Relaxed structures: amorphous SiO2/HfO2 with an oxide layer of 50% Ca and 50% Gd

Each slab has the added oxide between SiO2 below and HfO2 above. Learned potentials melted, quenched and relaxed it. DFT then relaxed only its middle, for up to 12 steps.

A slab (Ca4Gd4Hf24O106Si24), relaxed in r2SCAN:
162
Lattice="10.5 0 0 0 10.5 0 0 0 29" pbc="T T F"
O 6.726 3.791 5.199
O 4.233 2.712 5.269
O 1.91 1.123 5.659
O 9.252 4.657 5.696
Si 5.255 3.833 5.885
O 4.84 5.424 5.863
O 0.233 6.815 6.013
O 0.331 9.541 6.035
Si 3.357 1.663 6.186
Si 7.985 3.82 6.227
O 4.16 0.255 6.413
O 8.288 2.269 6.546
O 8.543 8.26 6.488
Si 10.164 8.204 6.648
Si 10.364 5.351 6.651
Si 1.011 0.326 6.76
O 1.026 4.237 6.794
O 6.202 9.382 6.887
O 4.175 7.852 7.019
Si 4.406 6.244 7.229
Si 4.647 9.438 7.267
O 10.489 1.35 7.466
O 2.946 2.609 7.467
O 5.408 3.419 7.481
Si 7.622 9.087 7.541
O 7.623 4.59 7.618
O 3.037 5.492 7.62
Si 8.918 1.454 7.784
Si 2.288 4.052 7.795
O 8.337 10.475 7.878
O 1.908 10.267 7.985
O 9.9 5.67 8.183
O 10.433 8.205 8.262
O 5.475 5.844 8.438
Si 6.268 4.406 8.471
O 4.267 9.809 8.808
O 7.386 8.302 8.926
O 8.599 2.178 9.182
Si 10.288 6.881 9.189
Si 2.786 10.163 9.336
O 1.944 4.047 9.363
O 6.627 3.777 9.899
O 1.171 6.528 9.894
O 2.733 0.981 10.288
O 9.174 7.136 10.335
Ca 4.752 7.645 10.322
O 2.654 8.851 10.321
Si 2.134 5.31 10.406
Si 7.976 8.219 10.447
Si 7.812 2.765 10.515
O 3.599 5.807 10.657
O 5.666 9.76 10.694
O 8.411 9.68 10.94
O 0.38 9.414 11.061
O 6.995 1.604 11.328
O 8.707 3.7 11.511
O 7.002 7.603 11.612
Si 5.969 0.397 11.712
O 1.414 4.733 11.747
Si 1.766 8.934 11.702
Si 3.003 1.076 11.891
Si 9.664 10.151 11.851
O 9.865 1.2 12.027
O 4.594 1.223 12.241
O 1.646 7.645 12.616
O 4.662 7.759 12.611
O 2.397 10.215 12.562
O 2.411 2.362 12.691
Si 6.163 8.257 12.887
Si 1.716 3.843 13.03
Si 9.142 4.016 13.078
O 6.327 9.929 13.057
O 9.621 9.536 13.381
O 0.202 3.451 13.528
O 9.071 5.555 13.524
O 8.336 2.941 13.989
O 2.697 4.559 14.085
Gd 3.174 6.95 14.061
Gd 10.126 7.492 14.144
Gd 10.04 1.254 14.268
Ca 4.4 2.552 14.341
O 6.586 7.946 14.422
O 6.215 1.226 14.869
O 3.992 8.699 15.21
O 5.804 3.975 15.311
O 1.531 7.917 15.272
Hf 5.66 9.846 15.259
Hf 7.283 2.683 15.75
Ca 7.221 5.997 15.668
O 0.977 0.509 15.815
O 3.975 0.627 15.889
O 9.086 7.485 16.019
O 8.852 1.243 16.115
Hf 2.359 9.597 16.169
O 8.475 4.189 16.519
O 6.071 9.825 17.171
O 5.907 5.904 17.502
Hf 10.098 0.739 17.619
O 6.136 2.371 17.564
Ca 4.546 4.175 17.602
O 0.852 9.189 17.615
O 0.578 2.665 17.682
Hf 9.722 7.813 17.833
Hf 4.705 0.79 17.857
O 0.116 5.896 17.915
Hf 9.615 4.068 18.106
O 3.248 9.892 18.07
O 8.97 9.71 18.239
O 3.453 2.138 18.456
O 8.79 2.039 18.696
O 2.662 4.503 18.787
O 8.105 7.273 18.806
O 2.797 7.481 19.179
Gd 7.018 9.28 19.184
Hf 1.771 2.674 19.295
O 8.069 4.429 19.307
Hf 6.626 5.997 19.286
Hf 7.016 2.648 19.393
Hf 1.565 5.989 19.375
Hf 1.864 9.192 19.384
O 0.857 0.712 19.562
O 5.812 0.785 19.69
O 5.607 4.161 19.799
O 0.323 7.798 19.818
O 0.372 4.166 19.89
O 5.681 7.668 19.898
O 1.628 2.469 21.462
O 6.878 2.471 21.462
O 1.625 5.959 21.464
O 6.877 5.961 21.464
O 1.624 9.46 21.46
O 6.874 9.465 21.458
O 4.35 2.462 21.662
O 9.599 2.463 21.656
O 4.348 5.959 21.663
O 9.598 5.962 21.66
O 4.346 9.457 21.656
O 9.597 9.463 21.65
Hf 0.211 0.713 21.942
Hf 5.459 0.709 21.944
Hf 0.214 4.212 21.946
Hf 0.211 7.712 21.943
Hf 5.46 7.709 21.946
Hf 5.465 4.211 21.95
Hf 2.876 2.459 23.049
Hf 8.126 2.461 23.046
Hf 8.126 5.962 23.049
Hf 2.873 9.455 23.047
Hf 8.125 9.461 23.042
Hf 2.874 5.957 23.051
O 1.577 0.713 23.416
O 6.829 0.715 23.415
O 1.581 4.212 23.424
O 6.832 4.215 23.425
O 1.577 7.709 23.419
O 6.83 7.716 23.417
O 4.018 0.704 23.469
O 9.27 0.709 23.467
O 4.024 4.207 23.476
O 9.273 4.21 23.47
O 4.019 7.709 23.474
O 9.27 7.715 23.468

A slab (Ca4Gd4Hf24O106Si24), relaxed in r2SCAN:
162
Lattice="10.5 0 0 0 10.5 0 0 0 29" pbc="T T F"
O 2.177 1.953 5.053
O 4.917 3.121 5.315
O 10.025 1.533 5.471
O 7.594 2.522 5.567
O 1.139 9.95 5.573
O 7.888 10.375 5.7
Si 1.027 1.058 5.831
Si 3.613 2.255 5.826
O 4.228 0.771 6
Si 8.544 1.323 6.116
O 7.317 7.693 6.097
Si 6.32 3.353 6.152
O 6.665 4.953 6.159
O 0.892 7.412 6.311
O 9.104 5.886 6.433
O 3.289 8.769 6.451
Si 1.653 8.799 6.62
O 0.946 4.78 6.654
Si 7.544 6.204 6.739
Si 7.343 9.203 6.7
Si 0.102 6.146 6.961
Si 4.272 9.977 6.969
O 3.107 3.1 7.126
O 5.803 9.532 7.092
O 1.308 1.248 7.437
O 6.145 2.661 7.63
Si 2.081 4.221 7.661
O 8.712 1.345 7.76
O 3.034 5.487 8.017
O 8.376 9.32 7.98
O 1.35 9.315 8.162
O 7.179 6.339 8.318
O 3.615 0.023 8.354
Si 2.012 0.276 8.548
O 10.498 6.438 8.541
Si 8.544 0.18 8.884
O 1.282 3.576 8.931
O 5.225 4.796 8.953
Si 6.014 3.419 9.085
Si 3.764 5.265 9.474
O 7.124 0.164 9.723
O 7.352 4.21 9.822
O 2.013 1.246 9.881
Si 7.318 5.94 9.867
O 5.412 2.213 9.976
O 9.681 10.398 10.004
O 9.743 4.393 10.147
Si 10.192 5.952 10.064
Si 2.006 2.868 10.211
O 3.318 3.86 10.239
O 3.693 6.507 10.425
O 8.732 6.683 10.367
Si 6.394 1.2 10.767
O 9.912 2.165 11.145
Si 8.822 3.409 11.079
O 0.779 6.367 11.117
O 6.435 6.537 11.06
O 7.578 2.225 11.189
Si 9.872 0.598 11.52
Ca 7.779 8.659 11.508
O 1.591 3.036 11.771
O 5.847 0.428 12.054
O 0.795 0.188 12.167
Gd 2.59 6.683 12.225
O 2.725 8.886 12.44
O 8.662 0.094 12.454
O 8.535 4.147 12.484
O 5.992 3.58 13.07
Gd 6.849 5.534 13.064
Si 1.421 9.544 13.14
Si 1.338 3.107 13.348
O 0.211 8.444 13.313
Gd 7.346 2.04 13.515
O 4.511 5.991 13.463
O 8.086 7.649 13.63
Ca 4.324 10.217 13.65
O 1.572 4.708 13.725
O 10.428 2.543 14.012
O 2.483 2.267 14.118
Ca 4.226 3.633 14.233
Si 9.535 7.991 14.341
O 1.98 10.122 14.539
O 5.503 1.489 14.813
O 2.519 7.231 14.898
O 5.46 8.501 14.967
Hf 4.439 6.739 15.237
O 10.126 6.725 15.162
O 6.367 5.68 15.352
Hf 1.312 5.763 15.426
O 9.092 9.164 15.415
Si 9.81 2.695 15.544
O 8.221 2.823 15.481
O 3.332 5.028 15.908
Hf 7.21 8.76 15.891
Gd 2.026 1.149 16.047
O 0.138 4.025 16.134
O 10.38 1.551 16.565
Hf 5.345 1.664 16.734
O 3.591 2.613 16.653
O 3.96 0.093 16.839
O 6.833 10.469 16.848
Hf 6.828 5.319 17.208
O 7.532 7.389 17.27
O 4.937 6.357 17.444
O 5.613 3.721 17.532
O 1.474 5.757 17.557
Hf 3.561 4.314 17.725
O 8.742 5.158 17.858
Hf 0.075 4.225 18.179
Ca 10.206 10.427 18.427
O 1.86 3.385 18.555
O 0.085 8.088 18.616
O 1.886 0.706 18.671
O 5.275 1.242 18.845
Hf 3.706 10.257 18.766
O 8.491 1.395 18.904
Hf 7.065 10.49 18.879
Hf 8.76 7.096 19.025
O 3.116 8.302 19.006
O 5.497 9.082 19.034
Hf 1.606 7.011 19.171
O 8.298 9.014 19.193
Hf 5.007 7.191 19.26
O 6.801 6.055 19.422
O 3.443 5.685 19.466
O 10.441 5.753 19.566
O 10.33 3.245 20.074
Hf 1.726 2.031 20.37
O 3.526 3.138 20.376
O 6.935 3.228 20.413
O 3.489 0.624 20.629
O 10.453 0.757 20.652
O 6.896 0.723 20.753
Hf 8.684 2.139 20.809
Hf 5.226 2.204 20.892
O 1.663 6.603 21.24
O 5.165 6.602 21.235
O 8.677 6.598 21.239
Hf 3.434 5.068 21.437
Hf 6.939 5.066 21.437
Hf 10.435 5.065 21.439
O 1.683 4.08 21.936
O 5.185 4.082 21.934
O 8.683 4.075 21.944
O 1.668 9.173 21.917
O 5.173 9.175 21.905
O 8.668 9.169 21.92
Hf 3.415 10.274 22.454
Hf 6.916 10.273 22.466
Hf 10.413 10.271 22.464
O 1.673 1.109 22.619
O 5.172 1.109 22.621
O 8.674 1.105 22.637
Hf 1.67 7.505 23.046
Hf 5.171 7.51 23.041
Hf 8.674 7.502 23.047
O 3.424 6.255 23.178
O 6.924 6.257 23.175
O 10.425 6.251 23.184
O 3.426 8.696 23.757
O 6.914 8.694 23.766
O 10.42 8.691 23.766

A slab (Ca4Gd4Hf24O106Si24), relaxed in r2SCAN:
162
Lattice="10.5 0 0 0 10.5 0 0 0 28" pbc="T T F"
O 7.251 0.693 5.024
O 4.544 0.043 5.108
O 0.292 7.362 5.055
O 9.718 9.804 5.14
O 3.735 7.748 5.249
O 1.915 9.595 5.18
O 5.562 2.706 5.498
O 0.119 4.393 5.473
Si 0.486 8.895 5.625
Si 3.477 9.357 5.63
Si 5.759 1.071 5.661
Si 8.717 0.44 5.756
O 9.642 1.796 5.755
O 4.323 5.068 5.755
Si 0.344 5.976 5.952
Si 3.5 6.407 6.211
Si 5.507 4.121 6.37
O 1.92 6.02 6.429
Si 10.071 3.192 6.467
O 6.832 5.11 6.501
O 9.479 6.137 6.881
O 8.721 3.647 7.232
O 8.28 10.356 7.228
O 5.866 0.78 7.257
O 0.529 8.757 7.259
O 3.595 9.379 7.258
Si 8.234 5.179 7.369
O 4.152 6.838 7.638
O 6.113 8.684 7.644
O 0.654 3.058 7.683
O 5.189 3.599 7.878
Si 6.819 10.139 7.911
Si 4.563 8.34 8.062
O 0.574 0.648 8.255
Si 0.458 9.596 8.631
O 3.013 4.746 8.771
Si 0.182 2.038 8.917
O 8.318 5.393 9.002
Si 4.272 3.782 9.177
O 9.147 1.774 9.392
O 7.046 0.005 9.488
O 9.547 9.628 9.545
O 0.533 5.621 9.572
O 1.596 8.996 9.576
O 3.597 2.375 9.737
O 4.54 8.565 9.661
Si 2.101 5.408 9.944
Si 8.597 0.38 10.133
O 1.027 2.441 10.201
Si 9.477 5.447 10.165
O 5.117 4.291 10.451
O 2.814 6.721 10.546
Ca 4.664 0.502 10.904
Si 2.42 2.678 10.938
O 9.067 6.749 11.045
Si 3.931 7.81 11.017
O 2.359 4.32 11.149
Si 1.484 9.254 11.201
O 9.599 4.238 11.251
O 0.854 0.148 11.502
O 3.09 9.114 11.601
O 8.368 0.64 11.684
O 0.705 8.024 11.869
Si 5.468 3.765 11.983
O 5.016 7.259 11.995
O 2.923 1.75 12.129
O 5.633 2.116 12.085
O 6.871 4.354 12.418
Si 9.914 7.238 12.375
Si 10.12 4.321 12.852
Ca 6.896 6.504 12.947
O 0.155 5.893 12.998
O 0.955 3.461 13.126
O 4.331 4.096 13.113
Gd 7.778 2.204 13.326
Ca 2.469 5.309 13.344
O 8.788 7.793 13.341
Gd 0.808 1.197 13.398
O 8.974 3.968 13.857
O 0.647 9.515 14.147
Gd 4.307 2.079 14.199
O 3.964 9.203 14.199
O 9.412 1.172 14.5
O 6.28 1.5 14.832
Ca 8.812 9.478 14.78
O 2.547 0.945 14.912
O 3.081 6.858 14.868
Si 4.407 7.852 14.943
O 5.9 7.219 14.961
Hf 2.128 9.412 15.264
O 4.362 2.815 16.455
O 4.104 8.263 16.544
O 1.109 8.015 16.592
O 8.267 7.955 16.602
O 7.894 0.071 16.699
O 1.202 2.723 16.703
O 7.904 2.739 16.695
O 1.269 0.033 16.804
Gd 9.771 1.543 16.789
O 1.041 5.497 16.813
O 8.134 5.47 16.805
O 4.517 0.304 16.873
Hf 6.324 1.466 16.914
O 4.604 5.658 16.903
Hf 6.482 6.641 16.973
Hf 2.794 1.541 17.139
Hf 2.755 6.672 17.13
Hf 9.839 6.677 17.175
Hf 4.548 4.09 18.247
O 6.242 8.174 18.208
Hf 1.046 4.02 18.278
Hf 8.014 4.001 18.27
Hf 8.061 9.336 18.261
Hf 4.528 9.401 18.307
O 6.17 2.901 18.429
Hf 1.033 9.281 18.376
O 9.792 3.02 18.472
O 2.863 2.933 18.598
O 2.778 8.133 18.568
O 9.845 8.111 18.552
O 6.323 0.149 18.73
O 9.791 0.114 18.685
O 2.784 5.419 18.734
O 6.365 5.436 18.706
O 2.797 0.194 18.781
O 9.812 5.473 18.762
O 1.053 4.27 20.4
O 4.552 4.268 20.398
O 8.049 4.271 20.401
O 1.054 9.521 20.397
O 4.551 9.517 20.399
O 8.05 9.52 20.396
O 1.053 1.547 20.593
O 4.551 1.544 20.594
O 8.051 1.546 20.592
O 1.051 6.795 20.591
O 4.551 6.793 20.593
O 8.051 6.795 20.593
Hf 2.801 0.43 20.884
Hf 6.301 0.43 20.883
Hf 9.801 0.433 20.88
Hf 2.8 5.679 20.882
Hf 6.3 5.679 20.884
Hf 9.8 5.681 20.884
Hf 1.053 3.016 21.984
Hf 4.552 3.014 21.982
Hf 8.052 3.015 21.984
Hf 1.052 8.266 21.98
Hf 4.552 8.263 21.982
Hf 8.052 8.266 21.98
O 9.8 9.559 22.35
O 2.801 1.866 22.411
O 6.302 1.865 22.41
O 9.801 1.867 22.408
O 2.802 4.307 22.355
O 6.299 4.306 22.356
O 9.801 4.309 22.357
O 2.8 7.115 22.407
O 6.301 7.115 22.409
O 9.801 7.118 22.408
O 2.801 9.556 22.356
O 6.302 9.557 22.355

A slab (Ca4Gd4Hf24O106Si24), relaxed in r2SCAN:
162
Lattice="10.5 0 0 0 10.5 0 0 0 29" pbc="T T F"
O 6.674 5.241 5.261
O 9.338 4.465 5.401
O 5.724 2.921 5.505
O 8.583 6.984 5.49
O 5.652 0.36 5.634
O 3.814 4.537 5.715
O 0.122 8.522 5.732
O 7.84 9.416 5.728
O 0.932 2.723 5.777
Si 8.158 5.497 5.89
O 5.369 8.294 5.88
O 1.144 0.239 5.975
Si 5.435 4.437 5.959
O 3.397 1.702 6.068
O 3.029 6.829 6.097
Si 9.041 8.372 6.146
Si 5.002 1.686 6.25
Si 6.322 9.556 6.294
Si 0.051 3.935 6.355
Si 1.845 1.586 6.477
O 1.177 5.092 6.577
O 2.973 9.179 6.622
Si 1.333 9.261 6.579
Si 2.759 5.348 6.678
Si 4.019 7.942 6.712
O 5.596 4.886 7.521
O 8.157 5.403 7.518
O 9.838 3.473 7.75
O 5.412 1.902 7.796
O 8.956 8.503 7.768
O 6.14 9.698 7.912
O 1.737 1.59 8.097
O 4.577 7.365 8.149
O 0.969 8.95 8.135
O 3.217 5.222 8.261
Si 8.679 4.283 8.568
Si 4.744 5.787 8.574
O 9.903 0.354 8.83
Si 9.995 9.21 8.781
O 7.448 3.324 9.026
Si 6.385 2.113 9.121
Si 0.743 1.161 9.299
Si 6.189 9.854 9.509
O 7.141 0.704 9.563
O 9.307 4.971 9.856
O 5.383 5.94 10.036
O 6.655 8.408 10.106
O 9.74 8.682 10.268
O 1.502 0.218 10.434
O 0.701 2.441 10.368
O 5.434 2.447 10.386
O 4.892 10.365 10.388
Si 6.223 7.048 10.917
Si 4.752 1.267 11.287
Si 1.668 1.556 11.405
Si 8.975 5.419 11.354
O 7.491 6.149 11.415
O 3.245 1.789 11.51
O 10.074 6.578 11.733
Si 9.747 8.217 11.829
O 5.349 7.582 12.16
O 9.012 4.351 12.525
O 8.368 8.346 12.614
O 5.42 1.058 12.744
O 0.461 8.764 12.713
O 1.078 1.508 12.89
O 2.569 4.865 13.119
O 5.265 4.06 13.152
O 7.921 1.674 13.262
Ca 1.295 6.621 13.348
O 3.003 8.289 13.422
Ca 7.263 10.013 13.359
Si 4.525 7.839 13.553
Gd 9.777 2.609 13.817
Si 3.96 4.74 13.85
Hf 6.345 2.585 13.951
Ca 7.907 6.01 14.029
Gd 1.617 10.045 14.045
O 4.529 6.322 14.228
O 5.444 8.843 14.453
O 10.076 0.635 14.902
O 10.035 5.991 14.877
O 7.611 3.726 15.07
O 3.848 4.104 15.366
O 5.884 1.646 15.687
O 0.324 3.541 15.722
O 3.436 10.28 15.675
O 7.551 9.927 15.791
O 7.08 6.719 15.959
O 0.937 9.219 15.984
Hf 5.513 10.23 16.022
Si 10.434 5.08 16.108
Ca 5.011 6.026 16.365
Hf 9.448 10.193 16.453
Gd 2.337 3.315 16.872
O 1.316 5.596 16.852
Gd 7.407 3.066 17.17
Hf 2.266 9.877 17.29
O 9.284 5.04 17.367
O 3.715 7.987 17.488
O 8.735 1.336 17.579
O 9.236 8.249 17.561
Hf 7.816 6.751 17.712
O 3.022 1.357 17.75
O 0.554 0.339 17.908
O 3.607 4.921 17.9
O 5.339 10.23 18.028
O 6.489 5.096 18.112
Hf 2.356 6.594 18.288
O 1.494 8.443 18.612
O 5.767 2.691 18.658
O 0.694 3.14 18.722
O 6.493 7.795 18.7
Hf 4.394 1.297 19.15
Hf 9.955 1.416 19.156
Hf 4.79 8.452 19.194
Hf 4.956 4.49 19.292
Hf 10.109 4.685 19.312
Hf 10.152 8.23 19.331
O 0.897 6.224 19.54
O 8.806 3.124 19.737
O 8.879 6.541 19.687
O 3.584 3.06 19.831
O 3.852 6.598 19.753
O 3.563 10.017 19.8
O 9.241 10.023 19.794
O 4.848 1.28 21.393
O 10.1 1.288 21.398
O 4.843 4.783 21.389
O 10.094 4.797 21.395
O 4.85 8.278 21.396
O 10.102 8.303 21.405
O 2.319 1.287 21.59
O 7.569 1.287 21.594
O 2.313 4.786 21.581
O 7.566 4.793 21.588
O 2.32 8.289 21.593
O 7.572 8.291 21.6
Hf 3.43 3.037 21.87
Hf 8.679 3.042 21.875
Hf 3.433 6.536 21.872
Hf 8.684 6.541 21.884
Hf 3.435 10.037 21.877
Hf 8.688 10.042 21.889
Hf 0.846 1.29 22.983
Hf 6.095 1.285 22.981
Hf 0.845 4.79 22.978
Hf 6.091 4.786 22.977
Hf 0.851 8.291 22.988
Hf 6.096 8.284 22.985
O 4.794 3.037 23.347
O 10.045 3.049 23.349
O 1.989 3.041 23.4
O 7.236 3.038 23.4
O 1.995 6.536 23.399
O 4.798 6.529 23.35
O 7.241 6.534 23.409
O 10.053 6.545 23.358
O 1.995 10.042 23.405
O 4.799 10.033 23.355
O 7.241 10.038 23.411
O 10.051 10.049 23.369

A slab (Ca4Gd4Hf24O106Si24), relaxed in r2SCAN:
162
Lattice="10.5 0 0 0 10.5 0 0 0 29" pbc="T T F"
O 9.456 5.36 5.262
O 6.75 5.894 5.284
O 4.896 7.964 5.258
O 4.37 0.25 5.559
O 1.628 4.806 5.645
O 0.571 7.324 5.559
O 4.18 5.397 5.716
O 2.514 9.02 5.66
Si 5.356 6.507 5.877
O 6.089 2.103 6.025
O 3.513 2.834 6.003
Si 0.357 5.767 5.998
Si 4.083 9.208 5.982
O 0.042 10.028 6.013
Si 8.049 5.33 6.089
Si 1.043 8.726 6.219
Si 3.06 4.377 6.317
Si 4.574 1.642 6.377
O 7.927 3.803 6.597
O 8.487 1.21 6.794
Si 7.349 2.369 7.006
Si 9.803 0.37 7.216
O 8.207 6.273 7.409
O 5.62 6.753 7.46
O 0.142 5.611 7.618
O 4.476 9.098 7.563
O 1.114 8.47 7.811
O 0.369 1.413 7.921
O 2.906 4.525 7.94
O 4.504 1.344 7.981
O 9.441 9.755 8.345
Si 4.758 7.742 8.397
O 6.78 2.412 8.542
Si 9.351 6.058 8.523
O 3.315 7.041 8.564
Si 0.017 8.71 8.969
Si 5.529 1.601 9.205
Si 2.748 5.638 9.153
O 9.492 7.481 9.264
Si 0.76 1.942 9.412
O 10.344 3.241 9.437
O 2.299 2.381 9.763
O 8.85 5.153 9.769
O 5.368 8.176 9.841
O 5.853 0.226 9.95
O 1.415 6.141 9.955
O 4.908 2.638 10.288
O 3.553 4.803 10.299
O 0.844 8.731 10.324
O 0.306 0.837 10.487
Si 3.402 3.198 10.626
Si 9.56 3.946 10.652
Si 5.453 9.453 10.901
Si 1.23 7.311 11.117
O 8.361 2.965 11.236
Ca 8.437 7.678 11.525
O 0.042 4.286 11.825
O 2.633 7.738 11.772
O 4.101 9.814 11.758
Si 0.111 0.263 11.999
Ca 6.359 4.014 12.038
O 6.609 9.204 11.988
O 3.313 3.125 12.217
O 7.025 6.067 12.191
O 0.117 6.985 12.198
O 9.536 9.602 12.214
Si 2.842 9.146 12.624
O 1.557 10.211 12.571
Si 8.55 2.333 12.824
O 9.974 1.51 12.893
O 7.157 1.502 12.99
O 8.455 3.674 13.708
Gd 10.105 5.288 13.742
Hf 3.404 4.241 13.843
Hf 6.495 10.243 13.88
O 5.188 5.108 13.968
O 8.667 7.181 13.979
Hf 6.721 6.582 14.072
O 3.053 8.719 14.126
Gd 9.799 8.973 14.413
O 1.76 5.019 14.456
O 5.875 8.288 14.536
O 8.073 10.044 14.87
O 5.044 0.307 15.126
O 3.845 3.016 15.205
O 7.299 5.698 15.801
O 2.288 0.185 16.05
O 9.927 5.278 16.028
Gd 4.201 8.833 15.993
Ca 5.814 4.065 16.25
O 0.11 9.274 16.448
Hf 3.881 1.422 16.503
Ca 1.548 4.595 16.746
Si 8.603 5.74 16.804
Si 1.123 10.378 17.12
O 8.701 7.293 17.385
O 5.298 2.338 17.555
O 0.43 1.23 17.663
O 2.682 2.651 17.744
O 4.376 4.988 17.678
O 4.201 10.298 17.699
O 1.281 6.641 17.834
O 5.345 7.664 17.812
O 8.209 4.87 18.092
O 8.101 2.133 18.249
Hf 10.476 8.137 18.3
O 1.526 9.521 18.482
Hf 7.11 8.192 18.613
O 8.885 9.383 18.865
O 0.683 4.106 18.965
Hf 4.36 3.159 19.098
Hf 1.17 2.215 19.202
Hf 4.766 6.095 19.316
O 6.403 9.864 19.387
Hf 8.088 0.628 19.524
Hf 7.834 3.579 19.528
O 5.983 4.384 19.585
Hf 1.499 5.808 19.649
Gd 4.105 9.818 19.744
O 3.204 4.675 19.841
O 3.07 1.722 20.034
O 6.504 7.066 20.045
O 10.355 7.107 20.003
O 3.16 7.281 19.994
O 9.807 1.917 20.111
O 6.592 1.981 20.162
O 1.261 0.541 21.688
O 4.771 0.541 21.69
O 8.262 0.539 21.693
O 1.261 5.792 21.689
O 4.768 5.792 21.691
O 8.262 5.789 21.692
O 1.261 3.065 21.881
O 4.763 3.066 21.883
O 8.261 3.064 21.889
O 1.263 8.316 21.881
O 4.766 8.316 21.884
O 8.264 8.315 21.886
Hf 6.512 1.949 22.177
Hf 10.011 1.95 22.175
Hf 3.013 1.952 22.172
Hf 3.014 7.202 22.172
Hf 6.514 7.199 22.176
Hf 10.012 7.201 22.174
Hf 1.262 4.536 23.27
Hf 4.763 4.536 23.273
Hf 8.262 4.535 23.276
Hf 1.265 9.786 23.271
Hf 4.767 9.786 23.273
Hf 8.265 9.785 23.275
O 3.014 0.578 23.641
O 10.013 0.578 23.648
O 3.012 5.828 23.642
O 6.512 5.826 23.649
O 10.011 5.828 23.647
O 6.513 0.576 23.651
O 3.011 3.388 23.696
O 6.51 3.385 23.703
O 10.013 3.387 23.7
O 3.014 8.638 23.698
O 6.514 8.635 23.702
O 10.016 8.637 23.698

A slab (Ca4Gd4Hf24O106Si24), relaxed in r2SCAN:
162
Lattice="10.5 0 0 0 10.5 0 0 0 29" pbc="T T F"
O 3.771 7.743 5.331
O 9.585 5.311 5.434
O 9.933 0.17 5.609
O 9.465 2.635 5.557
O 1.26 6.575 5.608
O 5.697 9.625 5.611
O 1.648 9.165 5.709
O 7.476 1.032 5.972
Si 2.315 7.725 6.027
O 9.752 8.157 5.987
O 6.062 6.858 6.102
Si 5.131 8.196 6.118
Si 10.224 6.617 6.172
Si 9.016 1.282 6.325
O 4.958 1.707 6.308
Si 0.182 9.459 6.325
Si 6.038 0.501 6.434
Si 9.757 3.975 6.362
O 5.662 4.224 6.676
O 0.708 3.971 7.08
Si 4.71 3.021 7.246
O 3.136 3.356 7.274
Si 5.891 5.716 7.276
O 8.655 4.036 7.551
O 2.402 7.455 7.637
O 9.818 6.382 7.744
O 4.741 8.423 7.689
O 9.345 1.273 7.946
O 0.458 9.829 7.901
O 6.136 0.165 7.994
Si 1.774 3.389 8.145
O 4.539 5.926 8.168
O 7.151 5.95 8.265
Si 8.667 5.42 8.385
Si 3.788 7.325 8.444
O 1.317 1.88 8.575
Si 0.189 0.711 8.734
O 5.104 2.772 8.79
Si 5.903 10.475 9.565
O 2.076 3.958 9.672
O 4.324 10.216 9.841
O 8.902 5.439 9.97
O 3.477 7.723 9.973
O 0.084 0.286 10.271
Si 5.553 2.723 10.323
O 6.806 9.363 10.309
O 6.32 1.283 10.461
Si 3.704 9.091 10.837
O 6.596 3.791 10.861
O 4.167 2.779 11.129
Si 2.632 3.255 11.106
O 7.063 7.099 11.346
Si 8.491 6.321 11.361
O 2.34 9.748 11.433
Si 1.174 0.4 11.495
O 1.775 1.901 11.454
O 9.039 2.733 11.587
Si 6.498 8.561 11.748
O 9.852 6.953 11.813
O 4.837 8.667 11.934
Ca 0.114 4.738 11.978
Si 7.726 3.539 12.059
Ca 8.284 0.686 12.168
O 2.408 4.362 12.241
O 8.24 5.037 12.349
O 0.177 0.128 12.726
O 7.201 9.27 12.99
O 7.05 2.782 13.323
Gd 3.348 5.333 14.141
O 5.441 5.998 14.098
O 0.516 5.042 14.194
Si 10.399 0.327 14.35
O 8.89 0.926 14.44
O 8.255 5.896 14.628
O 1.044 1.256 14.921
O 10.241 9.354 15.005
Si 9.688 5.291 15.13
Si 6.689 5.952 15.129
Ca 7.944 9.256 15.32
Gd 7.55 2.464 15.487
O 9.44 3.742 15.654
O 2.924 6.844 15.69
Gd 1.097 3.123 15.93
Ca 4.658 8.351 15.903
O 3.069 4.234 15.978
O 6.661 7.305 16.061
Gd 1.23 8.239 16.132
O 6.653 0.497 16.158
O 6.486 4.706 16.194
O 2.929 9.753 16.199
O 10.207 6.29 16.305
Hf 2.931 5.577 17.545
O 1.127 4.434 17.815
Hf 3.083 0.176 17.907
O 1.283 1.721 17.865
O 8.406 1.819 17.9
O 4.705 6.605 17.943
O 4.937 9.454 17.862
O 1.044 9.627 17.933
O 8.392 9.754 17.903
O 4.703 1.536 17.981
Hf 6.731 5.807 18.032
O 1.457 6.979 18.035
O 8.406 4.591 18.058
O 8.369 7.035 18.129
Hf 6.513 0.337 18.155
Hf 10.013 0.401 18.438
Hf 10.05 5.728 18.358
O 3.281 4.151 19.017
O 6.287 4.147 19.174
Hf 1.369 3.077 19.443
Hf 8.287 3.127 19.436
Hf 4.756 2.852 19.511
Hf 4.78 8.131 19.486
Hf 8.285 8.411 19.55
O 3.07 9.467 19.511
Hf 1.361 8.314 19.586
O 6.55 9.427 19.699
O 10.119 4.182 19.765
O 6.595 1.69 19.885
O 10.083 1.714 19.943
O 6.514 6.899 19.899
O 10.024 9.517 19.887
O 2.977 1.76 19.983
O 3.06 7.018 20.031
O 10.149 6.974 19.974
O 1.306 2.861 21.604
O 4.811 2.861 21.597
O 8.31 2.862 21.6
O 1.311 8.112 21.614
O 4.813 8.113 21.614
O 8.314 8.115 21.615
O 1.31 0.335 21.801
O 4.811 0.333 21.8
O 8.31 0.334 21.808
O 1.312 5.586 21.801
O 4.812 5.587 21.797
O 8.311 5.589 21.802
Hf 6.56 1.449 22.085
Hf 3.061 1.451 22.084
Hf 10.06 1.452 22.09
Hf 3.062 6.703 22.095
Hf 6.561 6.704 22.094
Hf 10.062 6.705 22.096
Hf 1.31 4.115 23.188
Hf 4.811 4.114 23.182
Hf 8.309 4.113 23.186
Hf 1.31 9.368 23.196
Hf 4.81 9.368 23.197
Hf 8.311 9.366 23.2
O 3.06 0.018 23.618
O 6.557 0.015 23.622
O 10.062 0.017 23.622
O 3.062 2.822 23.553
O 6.559 2.82 23.555
O 10.057 2.822 23.561
O 3.062 5.262 23.615
O 6.558 5.261 23.615
O 10.06 5.262 23.616
O 3.061 8.074 23.568
O 6.562 8.072 23.57
O 10.063 8.074 23.571
